Relaxed structures from a DFT study of interstitial H in amorphous In-Zn oxide (In:Zn = 2:1)

They can include metastable forms and reference structures, such as a clean host or a free molecule. Learned potentials proposed many of the starting structures, and made any amorphous part.

A periodic cell (HIn48O96Zn24, charge -1), relaxed in r2SCAN:
169
Lattice="13.0018 0 0 0 13.0018 0 0 0 13.0018" pbc="T T T"
O 3.934 4.033 0.087
O 6.788 5.278 0.15
In 8.834 4.755 0.318
O 4.542 7.369 0.27
Zn 2.67 2.719 0.685
Zn 12.561 3.91 0.687
O 7.771 2.887 0.955
O 2.12 6.141 1.016
In 5.696 3.424 1.136
O 9.767 12.431 1.197
O 4.344 1.711 1.259
Zn 0.219 6.655 1.26
Zn 5.796 6.426 1.365
In 2.766 8.187 1.37
O 10.93 3.208 1.587
O 4.286 9.554 1.707
O 0.067 0.787 1.832
In 10.831 1.176 1.804
O 11.999 10.577 1.811
Zn 9.988 10.508 1.871
In 7.757 12.617 1.887
O 12.854 5.093 2.22
Zn 4.811 11.385 2.234
O 9.341 5.261 2.32
O 4.918 4.986 2.525
O 0.845 8.091 2.526
O 3.12 12.326 2.54
O 2.339 3.037 2.691
In 2.822 5.165 2.732
O 6.852 7.341 2.734
O 5.95 12.953 2.766
O 8.818 1.232 2.875
Zn 12.643 12.236 2.982
In 8.419 3.316 3.057
In 3.578 1.276 3.218
O 3.484 7.311 3.168
Zn 0.708 2.006 3.266
O 6.371 2.972 3.312
In 11.21 4.541 3.323
In 12.267 9.161 3.322
O 6.169 10.352 3.289
O 10.177 8.799 3.373
O 8.884 11.287 3.392
H 6.479 6.911 3.537
In 8.892 6.896 3.707
In 5.016 8.693 3.727
O 11.401 0.544 3.888
O 0.409 10.873 4.085
Zn 6.246 1.27 4.186
In 2.409 11.634 4.346
O 1.69 0.718 4.486
O 9.957 3.231 4.526
O 12.747 3.268 4.452
In 5.794 4.671 4.46
O 7.855 4.976 4.506
In 1.896 7.831 4.484
O 3.074 9.648 4.503
In 9.433 12.984 4.462
O 2.275 5.661 4.753
O 10.573 6.003 4.817
Zn 9.501 9.963 4.858
O 4.525 1.695 5.006
O 5.575 6.831 5.006
In 6.456 11.253 5.096
O 12.895 8.329 5.177
O 7.402 0.231 5.333
In 11.422 2.183 5.711
In 0.928 4.462 5.692
O 4.433 11.88 5.658
O 5.645 9.312 5.827
O 11.065 10.915 5.845
In 9.238 4.586 6.1
Zn 11.504 7.165 6.062
In 7.338 7.975 6.088
O 8.175 10.56 6.116
In 0.055 10.302 6.151
O 9.888 0.886 6.297
O 5.044 4.508 6.375
In 4.1 6.388 6.503
O 2.726 7.995 6.537
In 3.753 10.013 6.535
O 1.76 11.534 6.484
Zn 4.498 0.609 6.605
In 1.515 0.751 6.58
O 1.703 2.9 6.694
O 0.008 5.96 6.836
O 11.016 3.823 7.051
O 8.032 6.043 7.146
O 12.481 0.88 7.205
In 7.931 1.064 7.222
O 8.046 3.19 7.441
In 10.887 12.323 7.362
O 10.543 7.723 7.61
O 5.998 0.451 7.902
In 1.219 7.336 7.922
O 0.27 9.201 7.872
O 3.037 0.997 8.027
In 6.394 4.797 7.981
O 2.701 5.554 8.048
O 7.755 8.681 8.083
Zn 8.115 10.647 8.077
O 5.274 6.908 8.295
O 8.955 12.433 8.26
In 2.816 3.386 8.365
O 4.547 10.252 8.432
In 12.05 4.99 8.49
O 4.935 3.465 8.905
In 8.879 6.972 8.921
Zn 12.534 1.863 9.021
In 11.557 8.895 9.044
O 11.504 11.17 8.975
Zn 5.465 11.855 9.062
O 0.409 3.599 9.229
In 6.124 8.766 9.4
In 9.025 3.544 9.491
O 10.261 5.299 9.531
In 5.793 1.743 9.605
O 12.698 6.807 9.622
O 2.34 8.126 9.552
O 10.676 2.047 9.669
O 7.537 5.01 9.713
In 3.701 6.533 9.714
Zn 9.503 0.486 9.78
Zn 3.265 9.821 9.839
O 6.971 10.824 9.768
O 7.857 1.742 9.854
In 2.624 0.605 10.133
O 0.476 0.577 10.2
In 0.159 11.455 10.172
O 2.264 11.364 10.335
O 4.704 0.116 10.4
O 2.756 2.777 10.406
O 10.136 8.084 10.367
O 7.436 7.599 10.656
O 12.774 9.447 10.771
O 4.627 8.837 10.852
O 4.838 5.495 11
Zn 1.085 4.024 11.076
O 2.055 5.827 11.146
Zn 4.374 3.617 11.185
In 1.027 7.695 11.176
Zn 6.7 5.886 11.272
In 11.159 6.31 11.295
O 8.976 12.743 11.408
Zn 11.061 2.714 11.576
Zn 7.49 11.466 11.582
O 9.204 3.359 11.724
O 5.782 2.261 11.773
O 12.044 4.436 11.826
In 8.848 8.521 12.008
In 7.888 1.694 12.119
O 2.538 0.395 12.359
O 0.189 11.668 12.375
Zn 10.443 12.131 12.44
In 2.387 11.238 12.53
In 4.813 0.419 12.639
O 11.337 1.034 12.553
Zn 3.481 5.843 12.568
O 9.54 6.584 12.601
In 0.423 0.802 12.675
O 12.479 7.474 12.682
O 7.321 9.829 12.677
O 0.971 2.865 12.799
O 1.726 9.224 12.796
In 5.291 9.326 12.8
O 10.24 10.029 12.811
O 4.446 11.345 12.827
In 12.372 9.684 12.887
O 6.894 12.938 12.936

A periodic cell (HIn48O96Zn24, charge -1), relaxed in HSE06:
169
Lattice="13.0018 0 0 0 13.0018 0 0 0 13.0018" pbc="T T T"
O 3.933 4.036 0.109
O 6.775 5.307 0.143
In 8.796 4.786 0.329
O 4.53 7.386 0.264
Zn 2.648 2.74 0.7
Zn 12.544 3.918 0.686
O 7.715 2.915 0.96
O 2.13 6.155 1.046
In 5.661 3.418 1.178
O 9.791 12.429 1.204
O 4.311 1.703 1.274
Zn 0.233 6.683 1.274
Zn 5.778 6.433 1.365
In 2.782 8.204 1.377
O 10.932 3.197 1.609
O 4.31 9.562 1.698
O 0.082 0.787 1.829
In 10.848 1.176 1.798
O 12.03 10.564 1.793
In 7.791 12.633 1.849
Zn 10.016 10.492 1.879
O 12.795 5.122 2.2
O 9.309 5.262 2.333
Zn 4.81 11.387 2.273
O 4.907 4.983 2.549
O 0.875 8.111 2.532
O 3.136 12.328 2.624
O 2.314 3.053 2.701
In 2.825 5.179 2.741
O 6.821 7.349 2.74
O 5.988 12.945 2.688
O 8.82 1.253 2.839
Zn 12.652 12.231 2.977
In 8.407 3.323 3.06
In 3.514 1.294 3.233
O 3.5 7.336 3.175
Zn 0.674 2.013 3.285
O 6.367 2.981 3.33
In 11.187 4.545 3.32
In 12.302 9.175 3.322
O 6.154 10.356 3.327
O 10.226 8.823 3.375
O 8.894 11.302 3.382
H 6.482 6.899 3.539
In 5.042 8.681 3.727
In 8.894 6.912 3.754
O 11.39 0.536 3.853
Zn 6.213 1.237 4.129
O 0.421 10.873 4.091
In 9.42 0.009 4.421
In 2.407 11.637 4.404
O 1.668 0.736 4.504
O 9.943 3.235 4.526
O 12.724 3.279 4.477
In 5.803 4.678 4.473
O 7.853 4.959 4.525
In 1.918 7.833 4.49
O 3.081 9.651 4.541
O 2.213 5.666 4.708
O 10.579 5.993 4.814
Zn 9.527 9.992 4.855
O 4.513 1.649 4.988
O 5.571 6.811 5.016
In 6.481 11.239 5.116
O 12.923 8.329 5.169
O 7.394 0.241 5.301
In 11.392 2.209 5.727
In 0.924 4.464 5.694
O 4.464 11.843 5.7
O 5.694 9.278 5.824
O 11.098 10.907 5.86
In 9.227 4.581 6.105
Zn 11.529 7.157 6.052
In 7.386 7.945 6.063
O 8.208 10.618 6.119
In 0.069 10.292 6.158
O 9.888 0.869 6.256
O 5.063 4.513 6.385
In 4.157 6.401 6.547
O 2.755 7.964 6.54
In 3.823 9.962 6.524
O 1.712 11.582 6.486
Zn 4.501 0.591 6.61
In 1.484 0.775 6.588
O 1.703 2.921 6.707
O 0.021 5.945 6.855
O 10.994 3.843 7.053
O 12.453 0.911 7.199
In 7.934 1.048 7.181
O 8.039 6.008 7.184
In 10.89 12.326 7.341
O 8.056 3.152 7.456
O 10.57 7.712 7.615
O 6.019 0.45 7.904
In 1.242 7.315 7.92
O 0.287 9.159 7.852
O 3.023 0.999 8.01
In 6.413 4.751 7.988
O 2.726 5.544 8.054
O 7.76 8.671 8.054
Zn 8.123 10.655 8.068
In 2.854 3.378 8.346
O 5.275 6.907 8.331
O 8.978 12.466 8.251
O 4.553 10.233 8.421
In 12.024 5.003 8.496
O 4.945 3.426 8.883
In 8.905 6.994 8.903
O 11.547 11.156 8.924
Zn 12.511 1.871 9.033
In 11.588 8.88 9.039
Zn 5.46 11.845 9.06
O 0.355 3.614 9.241
In 6.147 8.755 9.392
In 9.016 3.543 9.52
O 10.239 5.309 9.539
In 5.794 1.724 9.609
O 12.696 6.804 9.63
O 2.343 8.103 9.559
O 10.651 2.066 9.688
O 7.495 4.934 9.734
In 3.694 6.517 9.722
O 6.981 10.817 9.738
Zn 9.468 0.506 9.794
Zn 3.272 9.801 9.82
O 7.838 1.753 9.918
In 2.618 0.611 10.118
O 0.483 0.567 10.166
In 0.162 11.458 10.153
O 2.259 11.351 10.306
O 4.685 0.113 10.382
O 2.746 2.782 10.376
O 10.154 8.093 10.361
O 7.47 7.576 10.614
O 4.659 8.857 10.841
O 12.787 9.452 10.76
O 4.816 5.481 11.001
Zn 1.063 4.034 11.064
Zn 4.354 3.605 11.202
O 2.046 5.838 11.162
In 1.02 7.694 11.173
Zn 6.683 5.882 11.253
In 11.155 6.315 11.3
O 8.995 12.717 11.409
Zn 11.038 2.725 11.597
Zn 7.507 11.459 11.562
O 5.735 2.237 11.77
O 9.185 3.369 11.766
O 12.025 4.451 11.835
In 8.855 8.512 11.992
In 7.842 1.73 12.131
O 2.522 0.379 12.337
O 0.178 11.67 12.344
Zn 10.456 12.133 12.446
In 2.378 11.228 12.474
O 11.358 1.044 12.564
Zn 3.474 5.846 12.579
O 9.541 6.59 12.598
O 7.313 9.804 12.63
In 4.801 0.413 12.65
In 0.429 0.799 12.682
O 12.487 7.487 12.677
O 0.958 2.862 12.792
O 1.739 9.227 12.792
In 5.282 9.342 12.79
O 10.244 10.007 12.816
O 4.421 11.35 12.801
In 12.37 9.685 12.868
O 6.898 12.954 12.908

A periodic cell (In48O96Zn24), relaxed in r2SCAN:
168
Lattice="13.0018 0 0 0 13.0018 0 0 0 13.0018" pbc="T T T"
O 3.968 4.053 0.005
O 6.833 12.93 0.039
O 6.829 5.294 0.081
In 8.863 4.769 0.211
O 4.659 7.345 0.286
Zn 2.687 2.76 0.614
Zn 12.525 3.864 0.644
O 7.754 2.91 0.931
O 2.174 6.118 0.977
In 5.707 3.481 1.081
O 4.368 1.746 1.17
Zn 0.272 6.656 1.21
O 9.695 12.338 1.202
Zn 6.031 6.52 1.381
In 2.827 8.15 1.369
O 10.91 3.131 1.56
O 11.485 9.776 1.596
In 10.802 1.095 1.813
O 4.362 9.487 1.772
O 0.005 0.823 1.891
In 7.63 12.592 1.991
O 12.818 5.086 2.131
Zn 9.945 10.646 2.146
O 9.363 5.201 2.201
Zn 4.768 11.366 2.234
O 5.01 5.042 2.428
O 0.882 8.056 2.523
O 3.073 12.307 2.523
O 2.436 3.054 2.645
In 2.921 5.184 2.691
O 7.026 7.506 2.693
O 8.787 1.196 2.85
O 5.826 0.052 2.909
In 8.435 3.289 2.983
In 3.69 1.224 3.1
Zn 0.776 2.168 3.169
O 3.55 7.281 3.171
O 6.238 10.457 3.218
In 11.203 4.517 3.265
In 12.209 9.043 3.323
O 6.401 3.028 3.354
In 8.867 6.855 3.469
O 8.839 11.344 3.535
Zn 12.839 12.624 3.5
In 5.315 8.559 3.59
O 10.056 8.663 3.828
O 0.3 10.842 3.946
O 11.3 0.661 4
Zn 6.171 1.415 4.338
In 5.902 4.848 4.345
In 2.412 11.598 4.333
O 1.43 0.641 4.41
O 12.723 3.3 4.397
O 7.929 5.142 4.425
In 1.944 7.843 4.439
O 9.916 3.241 4.486
O 3.052 9.645 4.498
In 9.337 0.075 4.562
O 2.323 5.606 4.748
O 10.543 6.008 4.723
O 4.343 1.627 5.008
O 5.467 6.829 5.062
Zn 9.492 9.999 5.093
In 6.455 11.321 5.064
O 12.916 8.31 5.155
O 7.343 0.346 5.402
In 11.395 2.204 5.693
In 0.888 4.461 5.657
O 5.711 9.327 5.697
O 4.419 11.823 5.674
O 11.08 10.984 5.88
In 9.253 4.645 6.022
Zn 11.454 7.177 5.98
In 0.039 10.296 6.088
O 5.126 4.397 6.229
O 8.155 10.767 6.181
In 3.893 6.101 6.349
O 9.851 0.951 6.386
O 1.69 11.575 6.398
In 1.463 0.751 6.526
O 2.745 7.909 6.497
In 3.807 9.904 6.471
Zn 4.427 0.556 6.611
O 1.68 2.879 6.618
In 6.663 7.716 6.596
O 12.993 5.971 6.774
O 11.027 3.866 6.988
O 8.01 6.124 7.066
O 12.458 0.909 7.213
In 7.912 1.111 7.326
O 8.054 3.289 7.332
In 10.89 12.369 7.407
O 10.52 7.791 7.528
O 0.29 9.214 7.817
O 5.933 0.428 7.887
In 6.387 4.689 7.9
In 1.197 7.349 7.87
O 2.955 0.977 8.031
O 2.648 5.443 7.993
O 5.279 6.795 8.064
O 7.676 8.731 8.148
Zn 8.082 10.71 8.1
O 8.98 12.439 8.323
In 2.716 3.287 8.37
In 12.1 4.961 8.448
O 4.583 10.191 8.387
O 4.886 3.445 8.867
In 8.911 6.978 8.856
Zn 12.537 1.826 9.039
In 11.572 8.92 8.987
O 11.536 11.161 8.967
Zn 5.413 11.846 9.023
O 0.454 3.552 9.194
In 9.039 3.566 9.429
O 10.291 5.289 9.457
O 2.422 8.063 9.472
In 5.748 1.716 9.584
O 7.839 1.775 9.594
O 7.556 5.058 9.61
In 3.722 6.436 9.562
O 12.761 6.757 9.555
In 6.201 8.927 9.629
O 10.682 2.055 9.658
Zn 9.487 0.525 9.805
Zn 3.253 9.795 9.781
O 6.972 10.933 9.816
In 2.588 0.565 10.153
In 0.155 11.434 10.2
O 0.444 0.548 10.252
O 10.188 8.014 10.276
O 2.269 11.337 10.316
O 4.675 0.082 10.402
O 2.763 2.729 10.426
O 7.481 7.609 10.657
O 12.892 9.38 10.668
O 4.883 5.525 10.907
O 4.62 8.951 10.916
Zn 4.388 3.64 11.113
Zn 1.098 3.986 11.076
O 2.122 5.766 11.095
In 1.124 7.643 11.136
Zn 6.739 5.89 11.211
In 11.205 6.276 11.228
O 8.855 12.938 11.459
Zn 11.039 2.645 11.575
O 5.813 2.244 11.701
O 9.171 3.332 11.658
Zn 7.489 11.525 11.659
O 12.033 4.371 11.773
In 8.926 8.573 11.916
O 10.301 10.22 12.109
In 7.848 1.703 12.161
O 2.52 0.33 12.369
O 0.228 11.556 12.444
Zn 10.358 12.139 12.386
Zn 3.572 5.89 12.518
In 2.394 11.15 12.514
In 4.781 0.39 12.61
O 11.322 0.952 12.558
O 9.598 6.619 12.552
O 12.535 7.403 12.582
O 7.364 9.83 12.637
In 0.416 0.722 12.744
O 1.862 9.106 12.723
In 12.235 9.588 12.688
O 0.957 2.807 12.796
In 5.34 9.329 12.867
O 4.436 11.33 12.943
